Relaxed structures from a DFT study of interstitial N at the 90° Shockley partial in Si (Fd-3m)

They can include metastable forms and reference structures, such as a clean host or a free molecule. Learned potentials proposed many of the starting structures, and made any amorphous part.

The defect in the dipole's cell (NSi576, net moment 1 μB), relaxed in r2SCAN:
577
Lattice="18.8602 -18.9094 0.0129 21.0645 18.9094 -0.0214 0 0 15.3992" pbc="T T T"
Si 19.634 -16.148 0.015
Si 21.822 -15.347 0.018
Si 15.061 -13.003 0.013
Si 21.735 -12.99 0.014
Si 17.284 -12.205 0.016
Si 23.921 -12.161 0.014
Si 10.548 -9.858 0.019
Si 17.26 -9.839 0.013
Si 23.9 -9.819 0.012
Si 19.488 -9.053 0.013
Si 19.524 -6.692 0.014
Si 26.133 -6.699 0.008
Si 8.259 -5.879 0.01
Si 15.074 -5.894 0.007
Si 21.753 -5.901 0.012
Si 28.347 -5.939 0.032
Si 15.174 -3.529 0.007
Si 21.866 -3.542 0.013
Si 3.674 -2.754 0.017
Si 17.45 -2.757 0.008
Si 24.104 -2.752 0.006
Si 17.75 -0.409 0.017
Si 1.073 0.398 0.021
Si 19.991 0.397 0.001
Si 20.265 2.747 0.012
Si 27.011 2.717 0
Si 33.997 2.692 0.009
Si 7.336 2.791 0.002
Si 13.745 2.891 0.019
Si 22.515 3.544 0.014
Si 36.208 3.539 0.001
Si 15.956 3.599 0.01
Si 16.018 5.934 0.01
Si 22.62 5.904 0.009
Si 29.352 5.854 0.037
Si 18.227 6.708 0.005
Si 24.863 6.683 0.014
Si 31.604 6.651 0.004
Si 24.892 9.05 0.006
Si 11.642 9.058 -0.009
Si 18.248 9.055 0.003
Si 13.85 9.814 0.023
Si 27.127 9.834 0.015
Si 20.455 9.85 -0.002
Si 20.419 12.206 -0.008
Si 27.102 12.209 0
Si 22.627 12.998 -0.007
Si 22.531 15.356 -0.013
Si 28.399 -3.596 0.054
Si 30.6 -2.843 0.148
Si 3.34 -0.396 0.077
Si 7.625 0.428 0.072
Si 29.314 3.466 0.071
Si 13.827 12.145 0.052
Si 13.351 0.61 0.266
Si 31.13 -0.618 0.807
Si 11.136 0.615 1.257
Si 33.352 -0.603 1.683
Si 11.722 -3.422 1.807
Si 10.577 2.865 1.762
Si 16.314 -16.148 1.934
Si 18.516 -15.346 1.94
Si 18.417 -12.989 1.937
Si 25.021 -12.96 1.924
Si 13.893 -12.254 1.938
Si 20.626 -12.199 1.937
Si 13.892 -9.861 1.93
Si 20.597 -9.842 1.935
Si 27.187 -9.822 1.91
Si 16.133 -9.061 1.94
Si 29.406 -9.103 1.929
Si 9.43 -9.034 1.945
Si 22.805 -9.043 1.937
Si 29.405 -6.785 1.939
Si 16.17 -6.685 1.943
Si 22.836 -6.693 1.937
Si 9.435 -6.63 1.931
Si 18.418 -5.907 1.94
Si 25.051 -5.911 1.932
Si 11.689 -5.82 1.87
Si 25.141 -3.559 1.939
Si 4.83 -3.53 1.945
Si 18.527 -3.543 1.944
Si 33.752 -2.899 1.924
Si 20.779 -2.751 1.936
Si 14.061 -2.701 1.911
Si 21.047 -0.398 1.929
Si 27.589 -0.427 1.936
Si 23.313 0.395 1.892
Si 37.67 0.398 1.873
Si 16.971 2.749 1.938
Si 23.618 2.746 1.934
Si 4.07 2.762 1.932
Si 32.723 3.384 1.93
Si 19.196 3.544 1.938
Si 25.907 3.508 1.943
Si 6.222 3.607 1.905
Si 12.712 3.726 1.924
Si 32.716 5.802 1.923
Si 19.299 5.899 1.931
Si 25.983 5.882 1.937
Si 12.735 6.033 1.932
Si 14.952 6.729 1.935
Si 21.522 6.698 1.932
Si 8.34 6.765 1.864
Si 28.263 9.044 1.944
Si 14.957 9.055 1.941
Si 21.556 9.059 1.926
Si 17.153 9.846 1.925
Si 23.779 9.85 1.928
Si 17.115 12.191 1.917
Si 23.753 12.215 1.921
Si 19.306 12.992 1.915
Si 25.977 13.014 1.925
Si 19.203 15.343 1.901
Si 21.388 16.147 1.906
Si 21.053 18.503 1.903
Si 31.596 -6.017 2.012
Si 27.355 -2.787 1.969
Si 7.055 -2.703 1.955
Si 14.534 -0.374 2.012
Si 4.471 0.415 1.998
Si 16.754 0.396 1.964
Si 30.371 2.652 2.045
Si 28.243 6.649 1.972
Si 31.58 -3.691 2.072
Si 6.785 -0.338 2.107
Si 29.771 0.352 2.391
Si 11.236 -0.341 3.466
Si 34.287 0.348 3.668
Si 9.466 3.68 3.696
Si 26.089 -9.073 3.842
Si 12.777 -9.028 3.848
Si 12.794 -6.628 3.826
Si 10.66 -2.647 3.756
Si 36.581 -0.414 3.773
Si 1.08 0.404 3.831
Si 26.508 0.372 3.828
Si 33.987 2.709 3.824
Si 13.687 2.78 3.83
Si 36.209 3.536 3.831
Si 9.448 6.004 3.766
Si 18.24 9.036 3.846
Si 20.412 12.195 3.841
Si 27.143 12.263 3.848
Si 22.618 12.989 3.843
Si 22.515 15.346 3.832
Si 18.111 16.146 3.83
Si 19.639 -16.146 3.865
Si 21.826 -15.343 3.869
Si 15.063 -13.007 3.857
Si 21.73 -12.992 3.862
Si 17.287 -12.211 3.861
Si 23.923 -12.196 3.859
Si 10.547 -9.865 3.864
Si 23.889 -9.853 3.858
Si 17.263 -9.847 3.86
Si 19.488 -9.06 3.86
Si 19.524 -6.7 3.861
Si 26.093 -6.746 3.855
Si 28.308 -6.045 3.857
Si 15.058 -5.869 3.866
Si 21.748 -5.905 3.861
Si 8.321 -5.797 3.865
Si 28.329 -3.737 3.87
Si 34.825 -3.617 3.869
Si 15.133 -3.492 3.872
Si 21.852 -3.55 3.86
Si 8.309 -3.383 3.855
Si 3.65 -2.763 3.859
Si 24.077 -2.758 3.86
Si 17.428 -2.744 3.871
Si 3.318 -0.404 3.862
Si 17.726 -0.394 3.929
Si 24.292 -0.403 3.851
Si 13.436 0.423 3.906
Si 19.994 0.397 3.885
Si 20.272 2.749 3.863
Si 26.983 2.703 3.897
Si 7.291 2.892 3.857
Si 15.907 3.543 3.859
Si 22.521 3.545 3.858
Si 29.352 5.834 3.921
Si 15.998 5.892 3.856
Si 22.626 5.909 3.855
Si 31.606 6.64 3.856
Si 18.211 6.684 3.854
Si 24.87 6.695 3.856
Si 11.642 6.766 3.854
Si 11.641 9.084 3.859
Si 24.907 9.07 3.851
Si 13.86 9.804 3.871
Si 20.446 9.839 3.85
Si 27.145 9.874 3.858
Si 13.848 12.126 3.895
Si 16.024 12.95 3.855
Si 30.463 -2.874 4.006
Si 29.318 3.436 3.989
Si 7.697 0.602 4.124
Si 29.886 -0.632 4.554
Si 9.902 0.605 5.125
Si 27.689 -0.618 5.572
Si 10.442 2.848 5.629
Si 11.713 -3.431 5.741
Si 33.439 -0.43 5.68
Si 37.698 0.399 5.7
Si 8.354 6.743 5.716
Si 21.098 18.512 5.74
Si 16.296 -16.152 5.782
Si 18.503 -15.355 5.79
Si 18.41 -12.996 5.79
Si 25.019 -12.947 5.797
Si 13.941 -12.202 5.783
Si 20.619 -12.208 5.789
Si 20.587 -9.852 5.788
Si 13.916 -9.827 5.771
Si 27.193 -9.833 5.762
Si 22.795 -9.061 5.783
Si 29.4 -9.073 5.794
Si 9.429 -9.04 5.79
Si 16.152 -9.046 5.783
Si 29.4 -6.752 5.8
Si 16.184 -6.679 5.781
Si 22.818 -6.715 5.787
Si 9.434 -6.639 5.786
Si 31.608 -6.021 5.824
Si 18.429 -5.905 5.785
Si 25.028 -5.947 5.781
Si 11.683 -5.828 5.765
Si 25.089 -3.612 5.788
Si 4.812 -3.545 5.779
Si 18.538 -3.546 5.786
Si 27.297 -2.904 5.776
Si 20.787 -2.75 5.789
Si 33.708 -2.798 5.765
Si 7.022 -2.705 5.77
Si 14.024 -2.695 5.822
Si 21.064 -0.4 5.804
Si 4.301 0.407 5.819
Si 23.297 0.407 5.793
Si 16.959 2.746 5.79
Si 4.071 2.772 5.782
Si 23.599 2.757 5.792
Si 19.193 3.538 5.786
Si 25.871 3.534 5.796
Si 32.86 3.514 5.783
Si 6.23 3.628 5.801
Si 12.657 3.578 5.757
Si 12.703 5.922 5.764
Si 19.297 5.897 5.782
Si 25.97 5.901 5.788
Si 32.784 5.887 5.774
Si 14.92 6.676 5.779
Si 21.523 6.69 5.782
Si 28.223 6.68 5.811
Si 14.947 9.01 5.783
Si 21.554 9.051 5.776
Si 28.255 9.063 5.788
Si 17.148 9.809 5.773
Si 23.778 9.841 5.777
Si 17.128 12.15 5.763
Si 23.746 12.205 5.768
Si 19.309 12.986 5.765
Si 25.967 13.001 5.771
Si 19.222 15.344 5.754
Si 21.406 16.149 5.76
Si 31.588 -3.699 5.86
Si 6.514 -0.372 5.883
Si 16.6 0.404 5.857
Si 30.637 2.687 5.885
Si 14.274 -0.335 5.953
Si 31.264 0.378 6.106
Si 9.808 -0.373 7.311
Si 10.408 -2.679 7.598
Si 26.762 0.338 7.575
Si 34.511 0.367 7.59
Si 9.461 3.672 7.589
Si 9.439 5.994 7.643
Si 19.631 -16.149 7.718
Si 21.821 -15.348 7.719
Si 15.07 -12.994 7.713
Si 21.733 -12.991 7.715
Si 17.291 -12.201 7.717
Si 23.919 -12.163 7.714
Si 10.55 -9.856 7.716
Si 17.263 -9.835 7.714
Si 23.898 -9.822 7.711
Si 19.489 -9.051 7.714
Si 12.787 -9.047 7.698
Si 26.106 -9.043 7.688
Si 12.817 -6.662 7.676
Si 19.524 -6.69 7.716
Si 26.129 -6.704 7.703
Si 8.258 -5.879 7.71
Si 15.075 -5.893 7.709
Si 21.752 -5.901 7.714
Si 28.343 -5.945 7.722
Si 28.39 -3.602 7.726
Si 34.824 -3.639 7.659
Si 8.182 -3.506 7.698
Si 15.175 -3.528 7.709
Si 21.86 -3.541 7.718
Si 3.674 -2.753 7.72
Si 17.452 -2.755 7.713
Si 24.095 -2.751 7.711
Si 17.756 -0.407 7.728
Si 24.45 -0.407 7.658
Si 36.719 -0.411 7.654
Si 1.064 0.397 7.734
Si 20 0.396 7.72
Si 20.266 2.747 7.717
Si 27.024 2.7 7.679
Si 34.016 2.705 7.707
Si 7.334 2.79 7.702
Si 13.744 2.891 7.719
Si 22.516 3.543 7.721
Si 29.33 3.453 7.736
Si 36.222 3.55 7.701
Si 15.955 3.6 7.711
Si 29.36 5.846 7.716
Si 16.017 5.934 7.711
Si 22.619 5.903 7.712
Si 11.644 6.734 7.684
Si 18.227 6.708 7.707
Si 24.862 6.683 7.716
Si 31.609 6.653 7.697
Si 11.643 9.056 7.691
Si 18.248 9.055 7.705
Si 24.891 9.05 7.707
Si 13.86 9.787 7.705
Si 27.126 9.836 7.716
Si 20.455 9.851 7.7
Si 13.849 12.108 7.716
Si 20.419 12.207 7.695
Si 27.1 12.211 7.701
Si 16.028 12.933 7.676
Si 22.627 12.999 7.696
Si 22.531 15.358 7.692
Si 18.114 16.134 7.674
Si 30.607 -2.887 7.812
Si 3.334 -0.396 7.784
Si 7.621 0.427 7.771
Si 13.35 0.609 7.967
Si 31.166 -0.637 8.231
Si 11.134 0.614 8.956
Si 33.321 -0.618 9.339
Si 11.721 -3.422 9.507
Si 10.577 2.865 9.461
Si 16.311 -16.148 9.643
Si 18.514 -15.346 9.645
Si 18.417 -12.989 9.64
Si 25.02 -12.961 9.625
Si 13.897 -12.249 9.637
Si 20.626 -12.198 9.638
Si 13.895 -9.857 9.63
Si 20.599 -9.841 9.636
Si 27.185 -9.825 9.609
Si 16.135 -9.059 9.641
Si 29.401 -9.102 9.629
Si 9.431 -9.035 9.643
Si 22.808 -9.041 9.637
Si 29.401 -6.782 9.635
Si 16.173 -6.682 9.644
Si 22.842 -6.689 9.637
Si 9.435 -6.631 9.63
Si 18.422 -5.905 9.643
Si 25.058 -5.906 9.63
Si 11.688 -5.82 9.57
Si 25.157 -3.553 9.634
Si 4.829 -3.53 9.648
Si 18.532 -3.541 9.649
Si 33.768 -2.905 9.597
Si 14.061 -2.7 9.612
Si 20.787 -2.748 9.644
Si 21.084 -0.398 9.642
Si 27.637 -0.427 9.604
Si 23.371 0.388 9.612
Si 37.669 0.397 9.625
Si 23.634 2.741 9.634
Si 4.069 2.761 9.634
Si 16.97 2.753 9.642
Si 32.737 3.398 9.622
Si 19.196 3.546 9.641
Si 25.924 3.494 9.632
Si 6.221 3.606 9.606
Si 12.711 3.726 9.623
Si 32.722 5.811 9.618
Si 19.299 5.901 9.633
Si 25.992 5.872 9.63
Si 12.734 6.033 9.632
Si 14.951 6.731 9.636
Si 21.522 6.699 9.634
Si 8.339 6.762 9.564
Si 28.266 9.037 9.638
Si 14.956 9.057 9.642
Si 21.555 9.059 9.629
Si 17.152 9.846 9.628
Si 23.779 9.85 9.629
Si 17.115 12.19 9.623
Si 23.753 12.215 9.624
Si 19.305 12.991 9.62
Si 25.976 13.013 9.627
Si 19.202 15.342 9.611
Si 21.387 16.146 9.615
Si 21.052 18.503 9.632
Si 31.619 -6.096 9.671
Si 31.638 -3.797 9.678
Si 27.377 -2.782 9.652
Si 7.054 -2.703 9.656
Si 14.533 -0.373 9.714
Si 4.469 0.415 9.701
Si 16.752 0.399 9.669
Si 30.392 2.677 9.708
Si 28.252 6.638 9.66
Si 6.784 -0.338 9.807
Si 29.843 0.367 9.806
Si 11.234 -0.341 11.165
Si 34.156 0.316 11.394
Si 9.466 3.681 11.396
Si 26.095 -9.064 11.541
Si 12.777 -9.027 11.547
Si 12.795 -6.627 11.526
Si 10.659 -2.647 11.455
Si 36.504 -0.417 11.499
Si 1.087 0.405 11.545
Si 33.959 2.694 11.529
Si 13.686 2.781 11.53
Si 36.189 3.524 11.535
Si 9.448 6.005 11.466
Si 18.237 9.038 11.55
Si 24.91 9.064 11.548
Si 20.41 12.196 11.545
Si 27.145 12.257 11.547
Si 22.616 12.988 11.545
Si 22.512 15.344 11.538
Si 18.094 16.151 11.533
Si 19.639 -16.145 11.568
Si 21.826 -15.34 11.57
Si 15.054 -13.016 11.559
Si 21.732 -12.989 11.564
Si 17.281 -12.216 11.562
Si 23.925 -12.191 11.559
Si 10.549 -9.863 11.563
Si 17.262 -9.849 11.561
Si 23.895 -9.846 11.558
Si 19.49 -9.059 11.561
Si 19.531 -6.698 11.561
Si 26.108 -6.732 11.553
Si 28.32 -6.012 11.558
Si 15.058 -5.868 11.566
Si 21.758 -5.9 11.562
Si 8.322 -5.799 11.564
Si 28.366 -3.692 11.563
Si 34.805 -3.609 11.569
Si 15.133 -3.492 11.573
Si 21.874 -3.544 11.563
Si 8.309 -3.385 11.554
Si 30.578 -3.015 11.594
Si 3.648 -2.764 11.563
Si 24.108 -2.753 11.563
Si 17.429 -2.743 11.572
Si 3.322 -0.404 11.57
Si 17.732 -0.394 11.628
Si 24.396 -0.405 11.571
Si 13.432 0.424 11.605
Si 20.005 0.397 11.583
Si 26.656 0.365 11.569
Si 20.278 2.748 11.562
Si 27.008 2.711 11.593
Si 7.291 2.892 11.557
Si 15.904 3.549 11.561
Si 22.529 3.542 11.555
Si 29.361 5.829 11.612
Si 15.995 5.9 11.561
Si 22.631 5.906 11.553
Si 31.609 6.643 11.553
Si 18.209 6.687 11.556
Si 24.877 6.688 11.551
Si 11.641 6.768 11.553
Si 11.637 9.087 11.559
Si 13.858 9.805 11.576
Si 20.444 9.839 11.552
Si 27.149 9.865 11.556
Si 13.842 12.126 11.602
Si 16.014 12.956 11.557
Si 30.478 -0.723 11.749
Si 29.331 3.431 11.676
Si 7.7 0.603 11.823
Si 9.904 0.606 12.825
N 29.563 -0.368 13.223
Si 10.443 2.849 13.329
Si 11.712 -3.432 13.44
Si 27.82 -0.555 13.409
Si 33.124 -0.46 13.358
Si 37.67 0.393 13.396
Si 8.354 6.744 13.415
Si 21.082 18.51 13.441
Si 16.287 -16.157 13.482
Si 18.497 -15.356 13.49
Si 18.408 -12.997 13.49
Si 25.02 -12.945 13.497
Si 13.931 -12.209 13.484
Si 20.619 -12.205 13.489
Si 13.912 -9.831 13.471
Si 20.592 -9.847 13.488
Si 27.192 -9.833 13.462
Si 22.802 -9.052 13.483
Si 29.396 -9.071 13.493
Si 9.429 -9.042 13.49
Si 16.149 -9.048 13.483
Si 16.184 -6.681 13.48
Si 22.835 -6.702 13.487
Si 29.391 -6.749 13.503
Si 9.434 -6.641 13.486
Si 31.595 -6.022 13.541
Si 18.43 -5.905 13.483
Si 25.05 -5.927 13.482
Si 11.682 -5.829 13.464
Si 25.142 -3.585 13.487
Si 4.814 -3.548 13.478
Si 18.542 -3.547 13.483
Si 27.363 -2.853 13.495
Si 33.675 -2.787 13.466
Si 7.024 -2.706 13.47
Si 14.022 -2.695 13.52
Si 20.794 -2.75 13.485
Si 21.083 -0.401 13.495
Si 4.311 0.409 13.519
Si 23.326 0.403 13.482
Si 16.958 2.746 13.488
Si 4.074 2.773 13.482
Si 23.608 2.755 13.489
Si 19.193 3.538 13.482
Si 25.88 3.533 13.493
Si 32.845 3.507 13.492
Si 6.231 3.629 13.5
Si 12.657 3.58 13.456
Si 12.702 5.925 13.464
Si 19.297 5.897 13.479
Si 25.974 5.899 13.487
Si 32.772 5.882 13.477
Si 14.916 6.687 13.485
Si 21.524 6.69 13.478
Si 28.229 6.669 13.51
Si 14.938 9.026 13.497
Si 21.555 9.05 13.474
Si 28.258 9.054 13.487
Si 17.143 9.815 13.475
Si 23.78 9.837 13.474
Si 17.117 12.157 13.467
Si 23.748 12.202 13.467
Si 19.3 12.989 13.467
Si 25.969 12.998 13.469
Si 19.205 15.346 13.457
Si 21.393 16.149 13.462
Si 31.575 -3.703 13.583
Si 6.521 -0.373 13.582
Si 14.27 -0.335 13.65
Si 16.596 0.405 13.55
Si 30.606 2.717 13.612
Si 30.906 0.395 14.072
Si 9.811 -0.373 15.011
Si 34.395 0.342 15.222
Si 10.408 -2.68 15.297
Si 36.642 -0.411 15.322
Si 26.74 0.359 15.318
Si 9.462 3.673 15.289
Si 9.44 5.996 15.342
Si 12.785 -9.049 15.398
Si 26.108 -9.039 15.388
Si 12.816 -6.663 15.376
Si 34.793 -3.625 15.367
Si 8.184 -3.507 15.397
Si 24.438 -0.406 15.37
Si 11.645 6.736 15.383
Si 16.013 12.946 15.378
Si 18.089 16.14 15.374
